Relaxed structures from a DFT study of the reaction SbH3(g) → SbH2* + H* (dissociative adsorption; SbH2 goes to the Si atom and H to the Ge atom) at the two atoms of one dimer (bare Si and bare Ge) on clean Si(001)-2×1

They can include metastable forms and reference structures, such as a clean host or a free molecule. Learned potentials proposed many of the starting structures, and made any amorphous part.

A slab (GeH35SbSi111), relaxed in r2SCAN+rVV10 with the first 64 atoms held:
148
Lattice="15.3748 0 0 0 15.3748 0 0 0 25" pbc="T T F"
H 1.922 0.789 6
H 5.766 0.789 6
H 9.609 0.789 6
H 13.453 0.789 6
H 1.922 3.055 6
H 5.766 3.055 6
H 9.609 3.055 6
H 13.453 3.055 6
H 1.922 4.633 6
H 5.766 4.633 6
H 9.609 4.633 6
H 13.453 4.633 6
H 1.922 6.899 6
H 5.766 6.899 6
H 9.609 6.899 6
H 13.453 6.899 6
H 1.922 8.476 6
H 5.766 8.476 6
H 9.609 8.476 6
H 13.453 8.476 6
H 1.922 10.742 6
H 5.766 10.742 6
H 9.609 10.742 6
H 13.453 10.742 6
H 1.922 12.32 6
H 5.766 12.32 6
H 9.609 12.32 6
H 13.453 12.32 6
H 1.922 14.586 6
H 5.766 14.586 6
H 9.609 14.586 6
H 13.453 14.586 6
Si 1.922 1.922 6.968
Si 5.766 1.922 6.968
Si 9.609 1.922 6.968
Si 13.453 1.922 6.968
Si 1.922 5.766 6.968
Si 5.766 5.766 6.968
Si 9.609 5.766 6.968
Si 13.453 5.766 6.968
Si 1.922 9.609 6.968
Si 5.766 9.609 6.968
Si 9.609 9.609 6.968
Si 13.453 9.609 6.968
Si 1.922 13.453 6.968
Si 5.766 13.453 6.968
Si 9.609 13.453 6.968
Si 13.453 13.453 6.968
Si 0 1.922 8.327
Si 3.844 1.922 8.327
Si 7.687 1.922 8.327
Si 11.531 1.922 8.327
Si 0 5.766 8.327
Si 3.844 5.766 8.327
Si 7.687 5.766 8.327
Si 11.531 5.766 8.327
Si 0 9.609 8.327
Si 3.844 9.609 8.327
Si 7.687 9.609 8.327
Si 11.531 9.609 8.327
Si 0 13.453 8.327
Si 3.844 13.453 8.327
Si 7.687 13.453 8.327
Si 11.531 13.453 8.327
Si 3.909 0 9.681
Si 7.674 0 9.686
Si 11.592 0 9.685
Si 15.356 0 9.686
Si 3.859 3.843 9.684
Si 7.631 3.845 9.685
Si 11.548 3.842 9.686
Si 15.309 3.843 9.682
Si 3.907 7.687 9.678
Si 7.671 7.687 9.682
Si 11.595 7.687 9.68
Si 15.354 7.687 9.685
Si 3.86 11.532 9.684
Si 7.631 11.53 9.685
Si 11.549 11.533 9.686
Si 15.309 11.532 9.682
Si 1.954 0 10.937
Si 9.639 0 10.95
Si 1.889 3.843 10.941
Si 1.951 7.688 10.935
Si 9.64 7.687 10.934
Si 1.889 11.531 10.94
Si 9.586 3.848 10.951
Si 9.586 11.526 10.95
Si 5.796 0 11.14
Si 13.479 0 11.145
Si 5.738 3.841 11.135
Si 13.424 3.844 11.144
Si 5.791 7.687 11.133
Si 13.478 7.688 11.144
Si 5.738 11.534 11.135
Si 13.425 11.532 11.144
Si 1.921 1.92 12.267
Si 9.606 1.923 12.278
Si 1.918 5.768 12.264
Si 9.611 5.773 12.266
Si 1.919 9.606 12.265
Si 9.613 9.601 12.264
Si 1.921 13.454 12.266
Si 9.606 13.45 12.277
Si 5.767 1.922 12.546
Si 5.767 5.764 12.536
Si 5.767 9.611 12.536
Si 5.767 13.453 12.547
Si 13.446 1.921 12.555
Si 13.438 5.765 12.552
Si 13.439 9.611 12.551
Si 13.446 13.454 12.556
Si 3.741 1.814 13.798
Si 11.419 1.814 13.817
Si 0.105 2.023 13.803
Si 7.786 2.031 13.811
Si 0.1 5.661 13.799
Si 7.806 5.677 13.758
Si 3.741 5.872 13.79
Si 11.413 5.879 13.812
Si 3.742 9.504 13.791
Si 11.414 9.498 13.811
Si 0.1 9.713 13.799
Si 7.807 9.698 13.755
Si 0.105 13.35 13.802
Si 7.786 13.342 13.811
Si 3.741 13.562 13.798
Si 11.419 13.563 13.818
Si 1.001 -0.001 14.537
Si 8.664 0 14.546
Si 2.859 3.843 14.529
Si 10.53 3.85 14.515
Si 0.987 7.687 14.542
Si 2.86 11.533 14.53
Si 10.531 11.527 14.515
Si 8.503 7.688 14.769
Si 0.637 3.844 15.248
Si 8.307 3.87 15.235
Si 0.638 11.53 15.248
Si 8.307 11.503 15.235
Si 3.226 0.001 15.262
Si 10.886 0.001 15.268
Si 3.223 7.688 15.252
Ge 10.926 7.689 15.432
Sb 7.177 7.706 17.041
H 6.102 8.98 17.302
H 6.163 6.395 17.36
H 8.036 7.757 18.497
